Relaxed structures: I-42d CuGaSe2(101) on Pm-3m BaSnO3(110)

2 cells of CuGaSe2(101) on 3 of BaSnO3(110), with [010] along [1-10]; the film is strained by +4.2% and −0.1% in the plane and −2.1% along its normal. The learned potential PET-MAD placed the film on the substrate, for up to three pairs of terminations. DFT then relaxed up to 6 Å on each side of the interface, with the rest of the substrate held and the rest of the film rigid, and the same atoms of each slab alone.

The interface (21 Ba, 20 Cu, 20 Ga, 63 O, 40 Se and 21 Sn atoms), relaxed in r2SCAN+rVV10:
185
Lattice="0 5.8312 0 -12.3698 0 0 0 0 60.48" pbc="T T F"
O -10.307 4.471 7.885
O -6.184 4.471 7.885
O -2.061 4.471 7.885
Ba -8.245 5.684 8.894
Ba -4.122 5.684 8.894
Ba 0.001 5.684 8.894
O -8.245 2.621 9.037
O -4.122 2.621 9.037
O 0.001 2.621 9.037
Sn -10.307 2.974 9.134
Sn -6.183 2.974 9.134
Sn -2.06 2.974 9.134
O -10.308 1.304 10.333
O -6.185 1.304 10.333
O -2.061 1.304 10.333
O -10.312 4.23 10.706
O -6.188 4.23 10.706
O -2.065 4.23 10.706
O -8.247 0.017 11.965
O -4.124 0.017 11.965
O -0.001 0.017 11.965
Ba -8.249 2.889 12.015
Ba -4.126 2.889 12.015
Ba -0.003 2.889 12.015
Sn -10.309 5.826 11.969
Sn -6.185 5.826 11.969
Sn -2.062 5.826 11.969
O -10.308 1.458 13.438
O -6.185 1.458 13.438
O -2.062 1.458 13.438
O -10.308 4.373 13.438
O -6.185 4.373 13.438
O -2.062 4.373 13.438
Ba -8.246 0 14.895
Ba -4.123 0 14.895
Ba 0 0 14.895
Sn -10.308 2.916 14.895
O -8.246 2.916 14.895
Sn -6.185 2.916 14.895
O -4.123 2.916 14.895
Sn -2.062 2.916 14.895
O 0 2.916 14.895
O -10.308 1.458 16.353
O -6.185 1.458 16.353
O -2.062 1.458 16.353
O -10.308 4.373 16.353
O -6.185 4.373 16.353
O -2.062 4.373 16.353
Sn -10.308 0 17.811
O -8.246 0 17.811
Sn -6.185 0 17.811
O -4.123 0 17.811
Sn -2.062 0 17.811
O 0 0 17.811
Ba -8.246 2.916 17.811
Ba -4.123 2.916 17.811
Ba 0 2.916 17.811
O -10.308 1.458 19.269
O -6.185 1.458 19.269
O -2.062 1.458 19.269
O -10.308 4.373 19.269
O -6.185 4.373 19.269
O -2.062 4.373 19.269
Ba -8.246 0 20.727
Ba -4.123 0 20.727
Ba 0 0 20.727
Sn -10.308 2.916 20.727
O -8.246 2.916 20.727
Sn -6.185 2.916 20.727
O -4.123 2.916 20.727
Sn -2.062 2.916 20.727
O 0 2.916 20.727
O -10.308 1.458 22.184
O -6.185 1.458 22.184
O -2.062 1.458 22.184
O -10.308 4.373 22.184
O -6.185 4.373 22.184
O -2.062 4.373 22.184
O -0.003 0.025 23.624
Ba -12.368 2.893 23.59
Ba -8.207 2.897 23.628
Ba -4.166 2.891 23.644
Sn -10.302 5.829 23.624
Sn -2.063 5.822 23.629
O -8.247 0.008 23.659
O -4.115 0.001 23.674
Sn -6.184 5.824 23.678
O -10.35 4.277 24.93
O -6.187 4.258 24.998
O -2.023 4.324 25.029
O -10.315 1.321 25.238
O -2.045 1.327 25.237
O -6.185 1.351 25.257
Sn -10.296 2.972 26.445
O -12.343 2.69 26.521
O -8.259 2.745 26.483
O -4.134 2.721 26.478
Sn -2.059 2.92 26.477
Ba -12.354 5.712 26.542
Sn -6.189 2.988 26.623
Ba -8.235 5.793 26.635
Ba -4.083 5.747 26.663
O -10.244 4.468 27.719
O -6.183 4.703 27.703
O -2.138 4.158 27.955
Se -6.275 1.957 29.259
Cu -10.978 3.991 29.444
Cu -5.893 5.458 29.44
Se -0.313 5.566 29.667
Cu -1.89 3.779 29.89
Cu -8.064 0.997 30.462
Se -3.885 5.035 30.645
Se -10.094 2.251 30.704
Ga -5.735 3.5 31.134
Ga -11.989 0.907 31.505
Se -1.548 2.382 31.826
Se -7.607 5.028 31.87
Ga -3.339 0.795 32.449
Ga -9.559 3.754 32.525
Se -5.218 2.211 33.127
Se -11.404 5.154 33.246
Cu -7.075 0.771 33.661
Cu -0.923 3.708 33.716
Se -8.901 2.259 34.328
Se -2.716 5.174 34.328
Cu -10.753 0.827 34.945
Cu -4.568 3.742 34.945
Se -0.252 2.259 35.52
Se -6.437 5.174 35.52
Ga -2.117 0.813 36.171
Ga -8.302 3.729 36.171
Se -3.989 2.263 36.771
Se -10.174 5.179 36.771
Ga -5.856 0.81 37.374
Ga -12.041 3.726 37.374
Se -7.716 2.26 38.024
Se -1.532 5.176 38.024
Cu -9.581 0.821 38.595
Cu -3.396 3.736 38.595
Se -11.428 2.259 39.214
Se -5.243 5.174 39.214
Cu -0.91 0.827 39.831
Cu -7.095 3.742 39.831
Se -2.779 2.259 40.406
Se -8.964 5.174 40.406
Ga -4.644 0.813 41.057
Ga -10.829 3.729 41.057
Se -6.516 2.263 41.657
Se -0.331 5.179 41.657
Ga -8.384 0.81 42.26
Ga -2.199 3.726 42.26
Se -10.244 2.26 42.909
Se -4.059 5.176 42.909
Cu -12.108 0.821 43.481
Cu -5.923 3.736 43.481
Se -1.585 2.259 44.1
Se -7.77 5.174 44.1
Cu -3.437 0.827 44.717
Cu -9.622 3.742 44.717
Se -5.306 2.259 45.292
Se -11.491 5.174 45.292
Ga -7.171 0.813 45.943
Ga -0.986 3.729 45.943
Se -9.043 2.263 46.543
Se -2.858 5.179 46.543
Ga -10.911 0.81 47.146
Ga -4.726 3.726 47.146
Se -0.39 2.258 47.79
Se -6.575 5.173 47.79
Cu -2.251 0.824 48.413
Cu -8.436 3.74 48.413
Se -4.118 2.266 48.974
Se -10.303 5.182 48.974
Cu -5.874 0.726 49.652
Cu -12.059 3.642 49.652
Se -7.8 2.157 50.132
Se -1.615 5.073 50.132
Ga -9.764 0.805 50.869
Ga -3.579 3.72 50.869
Ga -1.242 1.201 51.419
Ga -7.426 4.116 51.419
Se -11.524 2.294 51.587
Se -5.339 5.21 51.587
Se -2.942 2.233 52.612
Se -9.127 5.148 52.612

The strained slab of I-42d CuGaSe2(101) alone (20 Cu, 20 Ga and 40 Se atoms), relaxed in r2SCAN+rVV10:
80
Lattice="0 5.8312 0 -12.3698 0 0 0 0 38.4" pbc="T T F"
Se -6.44 2.543 7.487
Se -0.255 5.459 7.487
Cu -5.172 0.803 8.108
Cu -11.357 3.719 8.109
Cu -7.744 1.085 8.765
Cu -1.559 4.001 8.766
Se -10.026 2.109 8.989
Se -3.841 5.024 8.989
Ga -11.962 0.668 9.519
Ga -5.777 3.583 9.519
Se -1.438 2.167 10.198
Se -7.623 5.082 10.197
Ga -3.355 0.769 10.803
Ga -9.54 3.684 10.803
Se -5.194 2.217 11.467
Se -11.379 5.132 11.467
Cu -7.054 0.763 11.99
Cu -0.869 3.679 11.99
Se -8.879 2.222 12.634
Se -2.694 5.138 12.634
Cu -10.731 0.79 13.251
Cu -4.546 3.706 13.251
Se -0.23 2.222 13.826
Se -6.415 5.138 13.826
Ga -2.095 0.777 14.477
Ga -8.28 3.693 14.477
Se -3.967 2.227 15.077
Se -10.152 5.142 15.077
Ga -5.835 0.774 15.681
Ga -12.02 3.69 15.681
Se -7.695 2.224 16.329
Se -1.51 5.14 16.329
Cu -9.559 0.784 16.901
Cu -3.374 3.7 16.901
Se -11.406 2.222 17.52
Se -5.221 5.138 17.52
Cu -0.888 0.79 18.137
Cu -7.073 3.706 18.137
Se -2.757 2.222 18.712
Se -8.942 5.138 18.712
Ga -4.622 0.777 19.363
Ga -10.807 3.693 19.363
Se -6.494 2.227 19.963
Se -0.309 5.142 19.963
Ga -8.362 0.774 20.567
Ga -2.177 3.69 20.567
Se -10.222 2.224 21.215
Se -4.037 5.14 21.215
Cu -12.086 0.784 21.787
Cu -5.901 3.7 21.787
Se -1.563 2.222 22.406
Se -7.748 5.138 22.406
Cu -3.415 0.79 23.023
Cu -9.6 3.706 23.023
Se -5.284 2.222 23.598
Se -11.469 5.138 23.598
Ga -7.149 0.777 24.249
Ga -0.964 3.693 24.249
Se -9.021 2.227 24.849
Se -2.836 5.142 24.849
Ga -10.889 0.774 25.452
Ga -4.704 3.69 25.452
Se -0.368 2.221 26.096
Se -6.553 5.137 26.096
Cu -2.229 0.788 26.719
Cu -8.414 3.703 26.719
Se -4.096 2.23 27.28
Se -10.281 5.145 27.28
Cu -5.852 0.69 27.958
Cu -12.037 3.605 27.958
Se -7.778 2.121 28.438
Se -1.593 5.037 28.438
Ga -9.742 0.768 29.175
Ga -3.557 3.684 29.175
Ga -1.22 1.164 29.725
Ga -7.405 4.08 29.725
Se -11.502 2.258 29.893
Se -5.317 5.173 29.893
Se -2.921 2.196 30.918
Se -9.105 5.112 30.918

The interface (21 Ba, 20 Cu, 20 Ga, 63 O, 40 Se and 21 Sn atoms), relaxed in r2SCAN+rVV10:
185
Lattice="0 5.8312 0 -12.3698 0 0 0 0 57.6" pbc="T T F"
O -10.307 4.471 6.536
O -6.184 4.471 6.536
O -2.061 4.471 6.536
Ba -8.245 5.684 7.545
Ba -4.122 5.684 7.545
Ba 0.001 5.684 7.545
O -8.245 2.621 7.689
O -4.122 2.621 7.689
O 0.001 2.621 7.689
Sn -10.307 2.974 7.786
Sn -6.183 2.974 7.786
Sn -2.06 2.974 7.786
O -10.308 1.304 8.984
O -6.185 1.304 8.984
O -2.061 1.304 8.984
O -10.312 4.23 9.357
O -6.188 4.23 9.357
O -2.065 4.23 9.357
O -8.247 0.017 10.616
O -4.124 0.017 10.616
O -0.001 0.017 10.616
Sn -10.309 5.826 10.62
Sn -6.185 5.826 10.62
Sn -2.062 5.826 10.62
Ba -8.249 2.889 10.666
Ba -4.126 2.889 10.666
Ba -0.003 2.889 10.666
O -10.308 1.458 12.089
O -6.185 1.458 12.089
O -2.062 1.458 12.089
O -10.308 4.373 12.089
O -6.185 4.373 12.089
O -2.062 4.373 12.089
Ba -8.246 0 13.547
Ba -4.123 0 13.547
Ba 0 0 13.547
Sn -10.308 2.916 13.547
O -8.246 2.916 13.547
Sn -6.185 2.916 13.547
O -4.123 2.916 13.547
Sn -2.062 2.916 13.547
O 0 2.916 13.547
O -10.308 1.458 15.004
O -6.185 1.458 15.004
O -2.062 1.458 15.004
O -10.308 4.373 15.004
O -6.185 4.373 15.004
O -2.062 4.373 15.004
Sn -10.308 0 16.462
O -8.246 0 16.462
Sn -6.185 0 16.462
O -4.123 0 16.462
Sn -2.062 0 16.462
O 0 0 16.462
Ba -8.246 2.916 16.462
Ba -4.123 2.916 16.462
Ba 0 2.916 16.462
O -10.308 1.458 17.92
O -6.185 1.458 17.92
O -2.062 1.458 17.92
O -10.308 4.373 17.92
O -6.185 4.373 17.92
O -2.062 4.373 17.92
Ba -8.246 0 19.378
Ba -4.123 0 19.378
Ba 0 0 19.378
Sn -10.308 2.916 19.378
O -8.246 2.916 19.378
Sn -6.185 2.916 19.378
O -4.123 2.916 19.378
Sn -2.062 2.916 19.378
O 0 2.916 19.378
O -10.308 1.458 20.835
O -6.185 1.458 20.835
O -2.062 1.458 20.835
O -10.308 4.373 20.835
O -6.185 4.373 20.835
O -2.062 4.373 20.835
Sn -6.208 0.004 22.247
Sn -10.297 0.012 22.324
O -4.147 0.02 22.296
Ba -8.306 2.915 22.276
Ba -4.071 2.894 22.268
O -12.343 5.811 22.33
O -8.255 5.809 22.262
Sn -2.055 5.807 22.289
Ba -12.355 2.903 22.35
O -2.034 1.401 23.712
O -6.159 4.377 23.662
O -6.349 1.35 23.829
O -2.089 4.334 23.786
O -10.262 4.384 23.782
O -10.226 1.416 23.905
O -4.255 2.614 25.139
Sn -6.201 2.974 25.056
Ba -4.137 5.811 25.073
Ba -0.078 0.021 25.169
O -12.244 2.86 25.238
O -8.22 3.037 25.165
Ba -8.256 5.798 25.238
Sn -2.064 2.851 25.339
Sn -10.278 3.059 25.355
O -5.917 4.29 26.542
O -10.463 4.818 26.624
O -2.261 4.897 26.594
Se -9.345 1.738 27.753
Se -2.799 4.211 28.147
Ga -5.247 3.8 28.194
Ga -10.811 5.676 28.232
Se -0.468 1.386 28.633
Se -7.139 4.799 29.212
Ga -2.42 0.364 29.582
Ga -8.755 3.117 29.679
Se -4.442 1.765 29.902
Se -10.66 4.461 30.271
Cu -0.173 2.929 30.54
Cu -6.125 0.361 30.898
Se -8.124 1.603 31.442
Se -1.914 4.574 31.372
Cu -3.767 3.043 31.874
Cu -10.017 0.206 32.002
Se -11.851 1.673 32.518
Se -5.578 4.548 32.567
Ga -1.296 0.211 33.197
Ga -7.481 3.127 33.197
Se -3.168 1.661 33.796
Se -9.353 4.577 33.796
Ga -5.036 0.208 34.4
Ga -11.221 3.124 34.4
Se -6.896 1.659 35.049
Se -0.711 4.574 35.049
Cu -8.76 0.219 35.621
Cu -2.575 3.134 35.621
Se -10.607 1.657 36.239
Se -4.423 4.572 36.239
Cu -0.089 0.225 36.857
Cu -6.274 3.14 36.857
Se -1.959 1.656 37.432
Se -8.143 4.572 37.432
Ga -3.824 0.211 38.082
Ga -10.008 3.127 38.082
Se -5.696 1.661 38.682
Se -11.88 4.577 38.682
Ga -7.563 0.208 39.286
Ga -1.378 3.124 39.286
Se -9.423 1.659 39.935
Se -3.238 4.574 39.935
Cu -11.287 0.219 40.506
Cu -5.103 3.134 40.506
Se -0.765 1.657 41.125
Se -6.95 4.572 41.125
Cu -2.617 0.225 41.742
Cu -8.802 3.14 41.742
Se -4.486 1.656 42.317
Se -10.671 4.572 42.317
Ga -6.351 0.211 42.968
Ga -0.166 3.127 42.968
Se -8.223 1.661 43.568
Se -2.038 4.577 43.568
Ga -10.09 0.208 44.172
Ga -3.905 3.124 44.172
Se -11.95 1.659 44.821
Se -5.766 4.574 44.821
Cu -1.445 0.219 45.392
Cu -7.63 3.134 45.392
Se -3.292 1.657 46.011
Se -9.477 4.572 46.011
Cu -5.117 0.207 46.651
Cu -11.302 3.122 46.651
Se -6.979 1.65 47.181
Se -0.794 4.566 47.181
Ga -8.814 0.2 47.844
Ga -2.63 3.116 47.844
Se -10.726 1.602 48.44
Se -4.542 4.517 48.44
Ga -0.207 0.111 49.123
Ga -6.392 3.026 49.123
Se -2.159 1.534 49.642
Se -8.344 4.449 49.642
Cu -4.453 0.526 49.883
Cu -10.638 3.442 49.883
Cu -7.007 0.245 50.48
Cu -0.822 3.161 50.48
Se -5.757 1.983 51.16
Se -11.942 4.899 51.16

The strained slab of I-42d CuGaSe2(101) alone (20 Cu, 20 Ga and 40 Se atoms), relaxed in r2SCAN+rVV10:
80
Lattice="0 5.8312 0 -12.3698 0 0 0 0 38.4" pbc="T T F"
Se -9.479 1.624 7.485
Se -3.295 4.54 7.485
Se -0.9 1.682 8.503
Se -7.086 4.598 8.504
Ga -11.182 0.59 8.674
Ga -4.999 3.507 8.674
Ga -2.657 0.195 9.229
Ga -8.841 3.11 9.228
Se -4.618 1.551 9.967
Se -10.802 4.466 9.967
Cu -6.543 0.116 10.436
Cu -0.358 3.031 10.436
Se -8.3 1.655 11.123
Se -2.115 4.57 11.122
Cu -10.17 0.217 11.689
Cu -3.986 3.133 11.689
Se -12.03 1.649 12.305
Se -5.845 4.565 12.305
Ga -1.504 0.199 12.951
Ga -7.689 3.115 12.951
Se -3.376 1.648 13.551
Se -9.56 4.564 13.551
Ga -5.243 0.196 14.155
Ga -11.428 3.112 14.155
Se -7.103 1.646 14.804
Se -0.918 4.562 14.804
Cu -8.967 0.206 15.375
Cu -2.783 3.122 15.375
Se -10.815 1.644 15.994
Se -4.63 4.56 15.994
Cu -0.297 0.212 16.611
Cu -6.482 3.128 16.611
Se -2.166 1.644 17.186
Se -8.351 4.559 17.186
Ga -4.031 0.199 17.837
Ga -10.216 3.115 17.837
Se -5.903 1.648 18.437
Se -12.088 4.564 18.437
Ga -7.771 0.196 19.041
Ga -1.585 3.112 19.041
Se -9.63 1.646 19.69
Se -3.446 4.562 19.69
Cu -11.495 0.206 20.261
Cu -5.31 3.122 20.261
Se -0.972 1.644 20.88
Se -7.157 4.56 20.88
Cu -2.824 0.212 21.497
Cu -9.009 3.128 21.497
Se -4.693 1.644 22.072
Se -10.878 4.559 22.072
Ga -6.558 0.199 22.723
Ga -0.373 3.115 22.723
Se -8.43 1.648 23.323
Se -2.245 4.564 23.323
Ga -10.298 0.196 23.927
Ga -4.113 3.112 23.927
Se -12.158 1.646 24.576
Se -5.973 4.562 24.576
Cu -1.652 0.206 25.147
Cu -7.837 3.122 25.147
Se -3.499 1.644 25.766
Se -9.684 4.56 25.766
Cu -5.324 0.194 26.406
Cu -11.509 3.11 26.406
Se -7.187 1.638 26.936
Se -1.002 4.553 26.936
Ga -9.022 0.188 27.598
Ga -2.837 3.103 27.598
Se -10.934 1.589 28.194
Se -4.749 4.505 28.194
Ga -0.414 0.098 28.878
Ga -6.599 3.014 28.878
Se -2.367 1.521 29.397
Se -8.552 4.437 29.397
Cu -4.66 0.513 29.637
Cu -10.845 3.429 29.637
Cu -7.214 0.233 30.235
Cu -1.029 3.148 30.235
Se -5.964 1.971 30.915
Se -12.149 4.886 30.915
